Relaxed surfaces of NNiCu2 (P4/mmm)

Miller indices refer to the conventional cell with roughly a = 3.8 Å, c = 3.6 Å. A slab's termination, or an adsorbate's site, needn't be the most stable one. Unless it was free, the lattice is the bulk crystal's, which may come from another functional.

A (102) slab (14 Cu, 7 N and 7 Ni atoms, net moment 5.9 μB), relaxed in r2SCAN with the first 12 atoms held:
28
Lattice="3.818 0 0 0 8.4495 0 0 0 24.7649" pbc="T T F"
Cu 0 8.273 10.339
Ni 0 2.323 11.156
N 0 6.548 11.156
Cu 1.909 6.548 11.156
Cu 0 4.823 11.974
N 0 3.098 12.791
Cu 1.909 3.098 12.791
Ni 0 7.322 12.791
Cu 0 1.372 13.608
Ni 0 3.872 14.426
N 0 8.097 14.426
Cu 1.909 8.097 14.426
Cu 0 7.037 7.812
Ni 0 0.9 7.872
N 0 5.087 7.88
Cu 1.909 5.128 7.946
Cu 0 3.336 8.603
N 0 1.597 9.479
Cu 1.909 1.593 9.492
Ni 0 5.571 9.647
Cu 0 6.197 14.838
N 0 4.633 16.132
Cu 1.909 4.684 16.225
Ni 0 8.441 16.241
Cu 0 2.846 16.806
Ni 0 6.179 17.162
Cu 1.909 1.039 17.526
N 0 1.167 17.561
